Relaxed structures from a DFT study of interstitial H near the interface of nitrided SiO2 on the polar faces of 4H-SiC

They can include metastable forms and reference structures, such as a clean host or a free molecule. Learned potentials proposed many of the starting structures, and made any amorphous part.

A periodic cell (C166H7N26O124Si244, charge -1), relaxed in HSE06:
567
Lattice="10.6704 11.089 0 -11.524 11.089 0 -0.4669 -0.38 26.8402" pbc="T T T"
Si 2.056 8.486 0.402
C 0.165 7.926 0.602
C -3.522 11.768 0.565
C 7.567 11.772 0.563
C -9.487 13.138 0.734
C 1.624 13.116 0.722
C 2.863 18.364 0.718
C -0.225 19.014 0.696
C -0.961 2.924 0.835
C -4.75 6.504 0.75
N 2.475 10.206 0.826
C -1.38 14.007 0.824
C -5.184 17.602 0.811
C 1.233 5.047 0.885
N -2.706 8.768 0.924
N 8.384 8.768 0.927
N 5.425 9.534 0.92
N -5.68 9.55 0.9
N -0.535 10.945 0.918
C 0.797 16.126 0.885
N -0.972 22.041 0.93
N -1.835 5.801 1.044
N -8.638 10.233 0.973
N -6.507 12.449 0.957
N 4.593 12.44 0.953
N -4.415 14.68 1.002
N 6.679 14.679 1.003
N -7.314 15.353 1.011
N 3.778 15.352 1.002
N -2.268 16.894 1.04
C 3.326 7.303 1.061
Si -6.061 7.838 1.303
Si -1.023 9.265 1.339
Si -3.976 9.985 1.285
Si 7.111 9.986 1.294
Si -1.773 12.197 1.331
Si 9.309 12.207 1.335
Si -1.472 20.359 1.329
Si -3.035 7.057 1.421
Si 5.048 7.84 1.41
Si -6.947 10.742 1.394
Si 4.138 10.71 1.373
Si 1.182 11.349 1.36
Si -9.938 11.399 1.387
Si -4.83 12.974 1.378
Si 6.261 12.972 1.38
Si 3.349 13.65 1.387
Si -7.753 13.665 1.396
Si 0.357 14.392 1.442
Si 2.529 16.583 1.448
Si -3.47 18.149 1.445
Si 1.569 19.623 1.355
Si 0.775 3.325 1.453
Si -2.311 4.125 1.469
Si 2.963 5.508 1.462
Si -0.129 6.254 1.48
Si -2.737 15.206 1.461
Si -5.669 15.852 1.473
Si 5.427 15.851 1.451
Si -0.579 17.317 1.489
H 2.981 7.598 2.075
C -6.097 7.758 3.216
C -0.957 9.225 3.24
C -3.957 10.015 3.209
C 7.144 10.016 3.22
C -1.826 12.202 3.231
C 9.266 12.208 3.237
C 1.57 19.572 3.25
C -1.388 20.313 3.237
C 0.758 3.322 3.317
C -2.256 4.072 3.33
C 2.893 5.534 3.341
C -0.103 6.281 3.335
C -3.111 7.041 3.297
C 5.045 7.774 3.305
C -6.946 10.718 3.276
C 4.141 10.71 3.264
C 1.177 11.433 3.251
C -9.936 11.455 3.273
C -4.801 12.929 3.266
C 6.294 12.928 3.266
C -7.802 13.663 3.288
C 3.297 13.662 3.28
C 0.334 14.4 3.307
C -2.68 15.159 3.324
C -5.654 15.903 3.336
C 5.44 15.905 3.318
C 2.465 16.637 3.313
C -0.534 17.359 3.339
C -3.527 18.132 3.316
C 2.015 8.48 3.421
Si 0.308 1.596 3.903
Si 2.466 3.82 3.944
Si -0.536 4.559 3.937
Si -3.53 5.317 3.938
Si 4.593 6.055 3.945
Si -1.39 7.526 3.919
Si -4.388 8.283 3.874
Si 6.722 8.287 3.92
Si -7.38 8.99 3.878
Si 3.69 8.986 3.924
Si 0.769 9.687 3.892
Si -2.241 10.465 3.864
Si 8.847 10.476 3.869
Si -5.236 11.214 3.897
Si 5.848 11.209 3.892
Si -8.227 11.945 3.912
Si 2.87 11.932 3.904
Si -0.103 12.661 3.887
Si -3.102 13.423 3.906
Si 7.988 13.428 3.91
Si -6.087 14.165 3.92
Si 5.009 14.163 3.911
Si 2.039 14.899 3.925
Si -0.962 15.629 3.936
Si -3.955 16.404 3.947
Si 4.166 17.137 3.918
Si 1.174 17.86 3.923
Si -1.821 18.611 3.928
Si 0.303 20.816 3.893
Si 1.608 6.804 3.954
C 0.307 1.596 5.794
C 2.456 3.815 5.825
C -0.542 4.557 5.818
C -3.533 5.314 5.817
C 4.588 6.051 5.831
C -1.4 7.526 5.809
C -4.396 8.271 5.782
C 6.72 8.273 5.817
C -7.38 8.991 5.785
C 3.741 9.001 5.834
C 0.718 9.74 5.81
C -2.258 10.468 5.769
C 8.846 10.47 5.774
C -5.242 11.215 5.796
C 5.856 11.215 5.797
C -8.226 11.949 5.805
C 2.871 11.947 5.803
C -0.116 12.683 5.783
C -3.103 13.427 5.798
C 7.992 13.427 5.801
C -6.083 14.17 5.808
C 5.013 14.171 5.8
C 2.03 14.91 5.808
C -0.965 15.645 5.815
C -3.957 16.402 5.826
C 4.161 17.141 5.804
C 1.17 17.868 5.811
C -1.823 18.614 5.813
C 0.308 20.814 5.788
C 1.59 6.754 5.852
Si 0.743 3.325 6.42
Si -2.256 4.073 6.412
Si 2.881 5.548 6.441
Si -0.118 6.29 6.429
Si -3.107 7.04 6.423
Si -6.095 7.772 6.422
Si 5.008 7.777 6.446
Si 2.013 8.502 6.415
Si -0.97 9.251 6.424
Si -3.961 9.987 6.412
Si 7.138 9.991 6.425
Si -6.949 10.717 6.42
Si 4.151 10.716 6.436
Si -9.936 11.449 6.407
Si 1.159 11.443 6.411
Si -1.823 12.184 6.397
Si 9.271 12.189 6.404
Si -4.809 12.937 6.425
Si 6.286 12.935 6.422
Si -7.788 13.676 6.425
Si 3.308 13.672 6.415
Si 0.318 14.408 6.411
Si -2.682 15.16 6.415
Si -5.665 15.903 6.438
Si 5.433 15.901 6.426
Si 2.458 16.639 6.419
Si -0.545 17.38 6.418
Si -3.531 18.127 6.44
Si 1.588 19.591 6.429
Si -1.398 20.336 6.422
C -1.402 1.097 8.283
C 0.741 3.329 8.303
C -2.265 4.081 8.286
C -5.244 4.813 8.314
C 2.888 5.55 8.319
C -0.133 6.3 8.306
C -3.112 7.037 8.318
C -6.1 7.77 8.314
C 5.003 7.767 8.337
C -9.087 8.503 8.327
C 2.011 8.503 8.332
C -0.977 9.251 8.32
C -3.966 9.986 8.307
C 7.133 9.99 8.318
C -6.953 10.718 8.317
C 4.147 10.725 8.332
C -9.934 11.446 8.288
C 1.165 11.449 8.293
C -1.827 12.184 8.278
C -4.811 12.942 8.316
C 6.284 12.944 8.314
C -7.783 13.683 8.304
C 3.313 13.685 8.296
C 0.316 14.416 8.295
C -2.689 15.168 8.288
C -5.667 15.9 8.327
C 2.457 16.643 8.298
C -0.553 17.389 8.294
C -3.533 18.123 8.331
C -1.399 20.342 8.316
Si -0.999 2.831 8.869
Si -3.96 3.585 8.935
Si 1.169 5.091 8.897
Si -1.825 5.798 8.937
Si -4.82 6.539 8.941
Si -2.68 8.764 8.942
Si -5.672 9.487 8.946
Si -11.635 10.977 8.939
Si -0.535 10.975 8.937
Si -3.53 11.709 8.935
Si 7.565 11.713 8.94
Si -6.52 12.446 8.943
Si 4.576 12.449 8.946
Si -9.483 13.16 8.892
Si 1.616 13.159 8.89
Si -1.424 13.917 8.867
Si -4.385 14.673 8.941
Si 3.723 15.407 8.947
Si 0.743 16.175 8.889
Si -2.248 16.884 8.939
Si -3.106 19.854 8.947
Si -7.804 7.271 8.955
Si 3.292 7.273 8.965
Si 0.299 8.015 8.956
Si 5.425 9.488 8.957
Si -8.662 10.227 8.957
Si 2.434 10.225 8.959
Si -7.372 15.408 8.96
Si -5.245 17.626 8.958
Si -0.13 19.102 8.954
C -1.009 2.831 10.717
C -1.436 13.919 10.716
C 0.741 16.192 10.749
C -3.955 3.594 10.828
C 1.169 5.104 10.758
C -1.824 5.796 10.837
C -4.82 6.541 10.835
C -2.682 8.775 10.835
C -5.681 9.48 10.846
C -11.629 10.988 10.843
C -0.532 10.989 10.842
C -3.532 11.717 10.832
C 7.565 11.719 10.836
C -6.528 12.449 10.838
C 4.569 12.453 10.84
C -9.474 13.151 10.753
C 1.623 13.153 10.751
C -4.381 14.681 10.836
C -2.248 16.884 10.84
C -3.106 19.865 10.84
C -7.815 7.265 10.861
C 3.282 7.266 10.874
C 0.281 8.014 10.866
C 5.417 9.48 10.857
C -8.672 10.223 10.868
C 2.426 10.225 10.873
C -7.372 15.412 10.868
C 3.723 15.414 10.855
C -5.245 17.628 10.853
C -0.145 19.101 10.863
Si 0.736 3.331 11.143
Si 0.308 14.419 11.141
Si -1.385 1.141 11.435
Si -2.229 4.061 11.434
Si -3.106 7.044 11.429
Si -1.811 12.229 11.434
Si -4.821 12.957 11.439
Si 6.276 12.96 11.437
Si -2.654 15.148 11.438
Si -3.53 18.133 11.439
Si -5.23 4.819 11.469
Si 2.846 5.538 11.495
Si -0.118 6.273 11.488
Si -6.109 7.748 11.485
Si 4.987 7.748 11.5
Si -9.11 8.489 11.485
Si 1.985 8.493 11.489
Si -0.978 9.279 11.472
Si -3.976 9.996 11.451
Si 7.122 9.997 11.456
Si -6.956 10.721 11.46
Si 4.141 10.723 11.464
Si -9.932 11.48 11.503
Si 1.166 11.481 11.502
Si -7.816 13.685 11.465
Si 3.28 13.687 11.46
Si -5.655 15.906 11.484
Si 2.418 16.625 11.483
Si -0.545 17.36 11.489
Si -1.403 20.366 11.476
C 0.735 3.326 12.867
C 0.306 14.417 12.864
C -1.368 1.17 13.333
C -3.1 7.058 13.291
C -3.991 10.009 13.337
C 7.109 10.01 13.342
C -1.797 12.261 13.333
C -4.841 12.973 13.308
C 6.258 12.975 13.305
C -3.524 18.148 13.303
C -2.193 4.049 13.35
C -5.192 4.833 13.381
C 2.822 5.502 13.433
C -0.127 6.251 13.441
C -6.129 7.722 13.404
C 4.966 7.723 13.424
C -9.13 8.48 13.371
C 1.964 8.488 13.375
C -0.99 9.316 13.379
C -6.964 10.709 13.351
C 4.135 10.713 13.356
C -7.836 13.7 13.373
C 3.26 13.702 13.367
C -2.62 15.139 13.356
C -5.618 15.92 13.398
C 2.394 16.59 13.418
C -0.557 17.339 13.442
C -1.411 20.401 13.385
C -9.933 11.504 13.492
C 1.165 11.509 13.492
Si 0.358 1.84 13.89
Si -2.689 2.359 13.915
Si 2.209 3.736 13.884
Si -0.374 4.382 13.891
Si -3.434 5.331 13.909
Si -1.42 7.583 13.939
Si -7.415 8.979 13.924
Si 3.678 8.985 13.934
Si -2.3 10.558 13.941
Si 8.803 10.555 13.94
Si -5.273 11.25 13.938
Si 5.827 11.253 13.94
Si -0.069 12.93 13.888
Si -3.118 13.448 13.917
Si 1.783 14.825 13.877
Si -0.801 15.47 13.893
Si -3.859 16.422 13.922
Si -6.549 5.964 14.031
Si -4.399 8.262 13.959
Si 6.699 8.265 13.969
Si -8.192 11.977 14.002
Si 2.908 11.981 14.004
Si -6.103 14.217 13.989
Si 4.994 14.22 13.975
Si -1.846 18.673 13.954
Si 4.549 5.962 14.054
Si 1.565 6.739 14.083
Si -10.378 9.741 14.064
Si 0.71 9.749 14.061
Si 1.136 17.816 14.081
C 0.731 3.3 15.18
C 0.308 14.39 15.177
H -4.388 8.255 15.439
H 6.718 8.262 15.45
O -3.145 5.453 15.523
O -7.611 8.928 15.547
O -3.568 16.55 15.535
O -2.706 2.196 15.554
N -1.597 7.782 15.646
O 3.468 8.953 15.556
O 8.549 10.743 15.574
O -2.562 10.752 15.574
O -7.889 12.061 15.626
O 3.217 12.072 15.628
O -3.142 13.29 15.556
O 4.54 5.677 15.693
N -5.234 11.507 15.679
N 5.871 11.513 15.68
N 4.948 14.208 15.734
O 4.107 16.778 15.668
N -2.017 18.873 15.667
N 0.712 9.446 15.809
N -6.153 14.198 15.752
N 0.315 20.513 15.809
N 1.624 6.818 15.863
N 1.195 17.878 15.864
Si -3.618 11.859 16.18
Si 7.494 11.851 16.175
H 0.713 3.274 16.268
Si -8.968 8.428 16.28
Si 2.107 8.466 16.293
Si -6.474 12.561 16.285
Si 4.635 12.574 16.281
H 0.294 14.363 16.265
Si -2.123 6.336 16.41
Si -2.538 17.42 16.427
O -0.755 5.464 16.697
Si -0.644 8.785 16.677
Si -6.513 15.592 16.73
Si 4.573 15.602 16.7
O -1.173 16.539 16.698
Si -1.041 19.873 16.691
Si 0.593 6.28 17.164
Si 0.17 17.351 17.182
O -4.995 5.207 17.669
O -2.909 6.821 17.704
O 0.016 7.707 17.709
O -5.41 16.293 17.701
O -3.303 17.872 17.747
O -0.408 18.779 17.721
O -8.517 8.414 17.81
O 2.545 8.514 17.825
O -1.4 9.675 17.8
O -3.655 11.999 17.756
O 7.482 11.965 17.75
O -7.595 15.028 17.84
O 3.479 15.049 17.8
O -1.721 20.806 17.821
O -6.629 12.609 17.901
O 4.495 12.647 17.898
Si -4.244 6.375 18.481
Si -4.655 17.462 18.514
O 1.148 5.675 18.583
O 0.68 16.757 18.628
O -5.159 7.695 18.694
O 5.97 7.711 18.689
O -0.1 11.699 18.658
Si -7.538 13.677 18.743
Si 3.571 13.715 18.726
O 0.243 0.703 18.841
O -9.027 13.087 18.916
O 2.096 13.095 18.9
Si -1.098 10.508 19.142
Si 10.002 10.498 19.216
Si -8.655 8.871 19.335
O -9.074 10.431 19.318
O -5.044 10.352 19.332
O 5.999 10.377 19.317
Si -3.916 11.521 19.266
Si 7.183 11.49 19.251
Si 2.457 8.885 19.379
O 2.092 10.461 19.473
Si -9.82 11.851 19.542
Si 1.278 11.864 19.497
Si -5.579 8.861 19.739
Si 5.535 8.866 19.74
O 8.545 10.82 19.747
O -2.494 10.967 19.745
O -3.664 5.785 19.853
O -4.114 16.913 19.922
Si 0.66 6.39 19.994
O -7.173 8.829 19.966
O 3.946 8.77 19.982
Si 0.211 17.496 20.037
O -0.981 6.267 20.058
O 1.423 7.841 20.084
O -4.156 12.859 20.135
O 7.02 12.856 20.09
O 0.977 18.952 20.078
O -6.939 13.859 20.222
O 4.172 13.96 20.196
O -1.427 17.339 20.174
O -0.402 9.876 20.498
O -0.819 20.96 20.575
Si -2.297 5.526 20.673
O -2.11 3.905 20.785
Si -2.777 16.643 20.788
O -2.651 15.015 20.909
O 0.828 12.111 21.045
O 6.242 8.504 21.14
O -10.071 11.985 21.148
O -4.924 8.458 21.151
Si -3.154 2.758 21.278
O 1.108 5.613 21.349
Si -3.666 13.825 21.352
O 0.732 16.789 21.399
Si 0.144 10.799 21.738
Si 4.754 13.849 21.697
Si -10.884 10.741 21.828
Si -6.453 13.711 21.752
O 6.172 14.632 21.763
O -5.042 14.498 21.904
O -2.599 6.133 22.123
O -3.498 10.411 22.118
O 7.699 10.433 22.134
O 5.205 12.348 22.12
O -6.121 12.187 22.205
O -3.091 17.257 22.24
O -2.478 1.892 22.475
Si -4.492 9.207 22.5
Si 6.637 9.283 22.485
O -2.957 12.932 22.503
O 1.288 10.119 22.645
O -1.04 11.189 22.735
O -7.619 14.234 22.723
O 3.638 14.34 22.741
O -0.545 0.175 22.767
O -9.85 9.956 22.797
Si 1.245 5.866 22.938
Si -2.599 11.427 22.982
Si 8.558 11.486 22.991
Si 0.825 16.867 23.004
O 2.226 7.131 23.163
O 5.353 9.979 23.158
O -5.757 9.831 23.274
Si -3.453 6.565 23.398
O -3.744 8.145 23.417
O 7.288 8.231 23.487
Si 4.91 11.494 23.458
O 1.395 15.448 23.486
Si -3.901 17.75 23.532
O 1.868 17.999 23.485
O 1.907 4.563 23.599
O -4.841 5.754 23.585
Si -6.246 11.333 23.575
O 3.32 11.684 23.587
O -0.139 6.129 23.724
O -5.296 16.95 23.72
O -0.572 17.181 23.747
Si 2.166 10.617 23.911
O -7.802 11.29 23.918
Si 3.161 3.676 24.045
Si 2.762 14.796 24.018
Si -9.084 10.363 24.173
O 3.055 9.377 24.365
Si 2.784 7.816 24.51
O -2.941 11.078 24.54
O 8.174 11.148 24.542
O -2.586 6.298 24.694
O -6.556 7.366 24.725
Si -5.848 5.91 24.831
Si -8.155 7.524 24.821
O -5.389 11.96 24.816
O 5.699 12.005 24.796
O 3.709 15.837 24.806
O -2.946 17.595 24.809
O 4.248 4.531 24.871
Si 5.153 5.86 24.925
O 4.185 7.142 24.901
O -8.599 9.048 24.94
Si -1.071 5.987 25.048
O 1.219 11.277 25.037
O -8.974 13.628 25.01
O 2.229 13.693 25.073
Si -1.452 17.121 25.109
O -0.096 2.099 25.243
O -10.034 11.209 25.151
O -0.453 13.238 25.238
O -2.844 2.376 25.391
O -3.225 13.417 25.369
O -1.076 4.421 25.469
Si -3.918 11.931 25.533
Si 7.162 11.965 25.53
O -1.567 15.54 25.484
O 1.658 7.778 25.641
Si 1.393 1.637 25.701
Si 1.044 12.758 25.684
Si -1.772 13.976 25.849
Si -1.373 2.888 25.862
O -0.718 7.131 26.126
O -0.767 18.211 26.138
O -5 5.886 26.198
O -5.468 17.05 26.248
O 2.076 17.804 26.16
H 0.797 4.669 26.634
H 0.367 15.761 26.635
